Relaxed structures: I-42d AgInS2(110) on Fm-3m Rb2Se(110)

2 cells of AgInS2(110) on 2 of Rb2Se(110), with [1-10] along [001]; the film is strained by +0.7% and −3.8% in the plane and +1.5% along its normal. The learned potential PET-MAD placed the film on the substrate, for up to three pairs of terminations. DFT then relaxed up to 6 Å on each side of the interface, with the rest of the substrate held and the rest of the film rigid, and the same atoms of each slab alone.

The interface (22 Ag, 22 In, 28 Rb, 44 S and 14 Se atoms), relaxed in r2SCAN+rVV10:
130
Lattice="0 7.9927 0 -11.3034 0 0 0 0 56" pbc="T T F"
Rb -8.485 1.882 7.536
Rb -2.833 1.882 7.536
Rb -8.483 6.105 7.535
Rb -2.832 6.105 7.535
Se -5.664 7.99 7.743
Se -0.012 7.99 7.743
Se -8.485 3.995 10.292
Se -2.834 3.995 10.292
Rb -5.654 2.016 10.44
Rb -0.003 2.016 10.44
Rb -5.657 5.972 10.446
Rb -0.005 5.972 10.446
Se -5.652 0 13.221
Se 0 0 13.221
Rb -8.477 1.998 13.221
Rb -2.826 1.998 13.221
Rb -8.477 5.994 13.221
Rb -2.826 5.994 13.221
Rb -5.652 1.998 16.047
Rb 0 1.998 16.047
Se -8.477 3.996 16.047
Se -2.826 3.996 16.047
Rb -5.652 5.994 16.047
Rb 0 5.994 16.047
Se -5.652 0 18.873
Se 0 0 18.873
Rb -8.477 1.998 18.873
Rb -2.826 1.998 18.873
Rb -8.477 5.994 18.873
Rb -2.826 5.994 18.873
Rb -11.226 1.948 21.626
Rb -5.715 2.217 21.571
Se -2.856 3.971 21.619
Se -8.482 4.075 21.747
Rb -0.093 5.831 21.67
Rb -5.491 6.135 21.711
Rb -2.373 1.97 24.38
Se -10.968 7.605 24.388
Se -5.431 0.817 24.517
Rb -7.988 6.255 24.512
Rb -9.117 2.393 24.892
Rb -4.034 5.848 25.642
S -1.401 4.259 26.396
In -0.23 6.437 26.605
In -6.053 1.687 26.868
S -7.135 4.062 26.911
S -7.97 0.208 27.118
S -1.959 0.167 27.086
Ag -0.622 2.257 27.586
Ag -6.484 6.52 27.961
Ag -2.655 4.089 28.621
S -4.516 2.2 28.811
S -10.318 5.921 28.767
In -8.665 4.082 28.867
In -3.143 0.19 29.214
S -10.083 2.063 29.195
S -4.412 6.037 29.18
Ag -8.841 7.788 29.503
Ag -5.714 2.258 31.02
S -7.428 4.149 31.04
Ag -0.078 6.186 31.043
S -1.761 4.188 31.11
S -1.639 0.205 31.154
In -0.25 2.258 31.16
In -5.905 6.055 31.185
S -7.202 0.167 31.29
In -8.702 0.181 33.243
S -10.158 2.164 33.19
In -3.05 4.178 33.243
S -4.506 6.161 33.19
Ag -2.99 0.192 33.258
S -4.521 2.206 33.29
Ag -8.641 4.188 33.258
S -10.173 6.202 33.29
S -7.348 0.209 35.307
Ag -0.167 2.193 35.341
S -1.696 4.206 35.307
Ag -5.819 6.189 35.341
S -1.679 0.166 35.41
In -5.874 2.18 35.354
S -7.33 4.162 35.41
In -0.223 6.176 35.354
S -4.506 2.164 37.407
S -10.158 6.161 37.407
Ag -8.641 0.192 37.475
In -3.05 0.181 37.46
S -10.173 2.206 37.507
In -8.702 4.178 37.46
Ag -2.99 4.188 37.475
S -4.521 6.202 37.507
S -1.696 0.209 39.524
S -7.348 4.206 39.524
S -7.33 0.166 39.626
Ag -5.819 2.193 39.558
In -0.223 2.18 39.571
S -1.679 4.162 39.626
In -5.874 6.176 39.571
Ag -0.167 6.189 39.558
S -10.158 2.164 41.624
S -4.506 6.161 41.624
In -8.702 0.181 41.676
Ag -2.99 0.192 41.691
S -4.521 2.206 41.724
Ag -8.641 4.188 41.691
In -3.05 4.178 41.676
S -10.173 6.202 41.724
Ag -0.218 2.2 43.73
Ag -5.87 6.197 43.73
S -7.382 0.238 43.787
In -5.886 2.204 43.768
S -1.731 4.234 43.787
In -0.235 6.2 43.768
S -1.721 0.158 43.851
S -7.373 4.154 43.851
S -4.387 2.225 45.729
S -10.039 6.222 45.729
In -3.143 0.094 45.89
S -10.181 2.064 45.898
In -8.795 4.09 45.89
S -4.529 6.06 45.898
Ag -8.37 0.186 46.187
Ag -2.718 4.183 46.187
Ag -6.226 2.042 47.345
Ag -0.574 6.038 47.345
In -0.744 2.303 47.46
In -6.396 6.3 47.46
S -1.821 0.184 47.952
S -7.472 4.181 47.952
S -7.351 0.202 48.481
S -1.699 4.198 48.481

The strained slab of I-42d AgInS2(110) alone (22 Ag, 22 In and 44 S atoms), relaxed in r2SCAN+rVV10:
88
Lattice="0 7.9927 0 -11.3034 0 0 0 0 35.84" pbc="T T F"
S -7.335 0.192 6.898
S -1.681 4.188 6.897
S -1.803 0.211 7.439
S -7.454 4.208 7.44
In -6.37 2.087 7.916
In -0.718 6.083 7.916
Ag -0.572 2.351 8.037
Ag -6.224 6.35 8.038
Ag -8.374 0.195 9.173
Ag -2.724 4.191 9.169
In -3.127 0.281 9.507
S -4.51 2.318 9.489
In -8.779 4.277 9.507
S -10.162 6.315 9.49
S -10.038 2.151 9.647
S -4.386 6.147 9.647
S -7.381 0.129 11.592
S -1.716 0.22 11.552
Ag -5.877 2.16 11.639
In -0.225 2.167 11.621
S -1.731 4.125 11.591
S -7.368 4.216 11.552
In -5.876 6.163 11.621
Ag -0.226 6.156 11.639
In -8.693 0.189 13.708
Ag -2.981 0.199 13.723
S -10.149 2.171 13.655
Ag -8.633 4.196 13.723
In -3.042 4.185 13.708
S -4.497 6.168 13.655
S -4.512 2.213 13.755
S -10.164 6.209 13.755
S -7.339 0.217 15.772
In -5.866 2.187 15.819
Ag -0.158 2.2 15.806
S -1.688 4.213 15.772
Ag -5.81 6.197 15.806
In -0.214 6.183 15.819
S -1.67 0.173 15.874
S -7.322 4.169 15.874
Ag -8.633 0.199 17.94
In -3.042 0.189 17.924
S -4.497 2.171 17.872
In -8.693 4.185 17.924
Ag -2.981 4.196 17.94
S -10.149 6.168 17.872
S -10.164 2.213 17.972
S -4.512 6.209 17.972
S -1.688 0.217 19.989
Ag -5.81 2.2 20.023
In -0.214 2.187 20.036
S -7.339 4.213 19.989
In -5.866 6.183 20.036
Ag -0.158 6.197 20.023
S -7.322 0.173 20.091
S -1.67 4.169 20.091
In -8.693 0.189 22.141
S -10.149 2.171 22.089
In -3.042 4.185 22.141
S -4.497 6.168 22.089
Ag -2.981 0.199 22.156
S -4.512 2.213 22.188
Ag -8.633 4.196 22.156
S -10.164 6.209 22.188
In -5.878 2.211 24.233
Ag -0.209 2.208 24.195
Ag -5.861 6.204 24.195
In -0.226 6.207 24.233
S -7.374 0.245 24.252
S -1.713 0.165 24.316
S -7.364 4.161 24.316
S -1.722 4.241 24.252
S -4.378 2.233 26.194
S -10.03 6.229 26.194
In -3.134 0.101 26.355
S -10.172 2.071 26.363
In -8.786 4.098 26.355
S -4.521 6.067 26.363
Ag -8.361 0.194 26.652
Ag -2.71 4.19 26.652
Ag -6.217 2.049 27.809
Ag -0.566 6.045 27.809
In -0.735 2.311 27.925
In -6.387 6.307 27.925
S -1.812 0.192 28.417
S -7.464 4.188 28.417
S -7.342 0.209 28.946
S -1.691 4.205 28.946
